Relaxed structures from a DFT study of one K atom on free-standing graphene with a single C vacancy

They can include metastable forms and reference structures, such as a clean host or a free molecule. Learned potentials proposed many of the starting structures, and made any amorphous part.

A slab (C71K, net moment 1 μB), relaxed in r2SCAN+rVV10:
72
Lattice="14.7285 0 0 -7.3642 12.7552 0 0 0 14" pbc="T T F"
C 5.992 11.963 5.677
C 6.085 10.609 5.791
C 4.865 12.721 5.791
C 9.839 1.411 5.949
C 12.307 1.376 5.899
C 11.085 2.106 5.947
C 6.141 7.816 5.948
C 4.89 8.49 5.927
C 7.365 8.548 5.946
C 2.419 9.9 5.934
C 4.861 9.893 5.857
C 7.345 9.971 5.898
C 3.641 10.606 5.869
C 3.634 12.019 5.858
C 2.433 12.746 5.928
C 4.916 0.026 6.036
C 7.361 0.006 6.004
C 2.464 0.074 6.018
C 0.189 1.228 5.975
C 4.957 1.442 6.042
C 7.392 1.426 6.008
C 2.547 1.471 6.031
C -1.121 1.963 5.957
C 1.295 2.098 6.016
C 6.176 2.146 6.03
C 8.621 2.131 5.988
C 3.748 2.164 6.045
C -1.165 3.442 5.999
C 1.259 3.52 6.028
C 11.077 3.524 5.987
C 3.726 3.572 6.041
C 6.173 3.565 6.026
C 8.621 3.553 6.002
C -2.409 4.196 5.999
C 0.025 4.209 6.02
C 2.48 4.246 6.035
C 4.946 4.277 6.03
C 7.396 4.271 6.012
C 9.849 4.254 6
C -2.437 5.64 6.013
C 0.003 5.639 6.024
C 2.461 5.66 6.022
C 4.93 5.689 6.008
C 7.387 5.691 6.001
C 9.835 5.679 6.007
C -3.671 6.385 6.011
C -1.224 6.36 6.021
C 1.224 6.358 6.019
C 3.685 6.373 6.003
C 6.156 6.402 5.987
C 8.608 6.404 6
C -3.699 7.825 6.014
C -1.242 7.787 6.021
C 1.21 7.778 6.001
C 3.667 7.783 5.967
C 8.591 7.832 5.987
C -2.469 8.517 6.021
C -0.017 8.494 6.009
C 2.433 8.487 5.967
C -4.935 8.572 5.999
C -2.479 9.939 6.025
C -0.024 9.915 6.002
C -4.967 10.026 6
C -1.247 10.637 6.019
C 1.201 10.62 5.967
C -3.707 10.673 6.021
C -6.225 10.804 5.958
C 1.21 12.04 5.968
C -3.688 12.086 6.029
C -1.233 12.057 6.023
C -6.208 12.306 5.978
K 6.747 12.444 8.323

A slab (C71K, net moment 1 μB), relaxed in r2SCAN+rVV10:
72
Lattice="14.7285 0 0 -7.3642 12.7552 0 0 0 14" pbc="T T F"
K 6.772 12.458 5.685
C 4.91 0.021 8.002
C 7.355 0.002 8.021
C 2.458 0.07 8.02
C 4.95 1.437 7.999
C 7.385 1.422 8.019
C 2.541 1.467 8.012
C 1.289 2.094 8.024
C 6.17 2.142 8.005
C 8.615 2.127 8.034
C 3.741 2.16 8
C -1.171 3.438 8.033
C 1.253 3.515 8.013
C 8.615 3.548 8.024
C 11.071 3.52 8.037
C 3.72 3.568 8.001
C 6.167 3.56 8.008
C -2.415 4.192 8.03
C 0.019 4.205 8.016
C 2.474 4.242 8.005
C 9.843 4.249 8.026
C 4.94 4.273 8.006
C 7.39 4.266 8.017
C -2.444 5.636 8.019
C -0.003 5.635 8.011
C 2.454 5.655 8.012
C 4.924 5.685 8.02
C 7.381 5.687 8.024
C 9.829 5.675 8.021
C -3.677 6.38 8.019
C -1.23 6.356 8.013
C 1.217 6.354 8.013
C 3.679 6.368 8.023
C 6.149 6.397 8.035
C 8.602 6.4 8.026
C -3.705 7.82 8.018
C -1.248 7.783 8.011
C 1.203 7.773 8.023
C 3.661 7.779 8.048
C 8.585 7.827 8.037
C -2.475 8.512 8.011
C -0.024 8.49 8.017
C 2.426 8.482 8.048
C -4.941 8.568 8.029
C -2.486 9.935 8.008
C -0.031 9.91 8.021
C -4.973 10.022 8.03
C -1.253 10.633 8.01
C 1.195 10.615 8.047
C -3.714 10.669 8.013
C 1.203 12.036 8.047
C -3.694 12.082 8.009
C -1.239 12.052 8.008
C 0.183 1.224 8.056
C 9.833 1.406 8.066
C 12.301 1.372 8.114
C -1.127 1.959 8.068
C 11.078 2.101 8.069
C 6.135 7.812 8.066
C 4.884 8.486 8.082
C 7.359 8.543 8.069
C 2.413 9.896 8.073
C 4.855 9.889 8.142
C 7.339 9.966 8.114
C 3.635 10.602 8.13
C -6.231 10.799 8.066
C 3.628 12.015 8.142
C -6.214 12.301 8.052
C 2.426 12.742 8.081
C 6.078 10.604 8.208
C 4.858 12.717 8.208
C 5.985 11.958 8.315
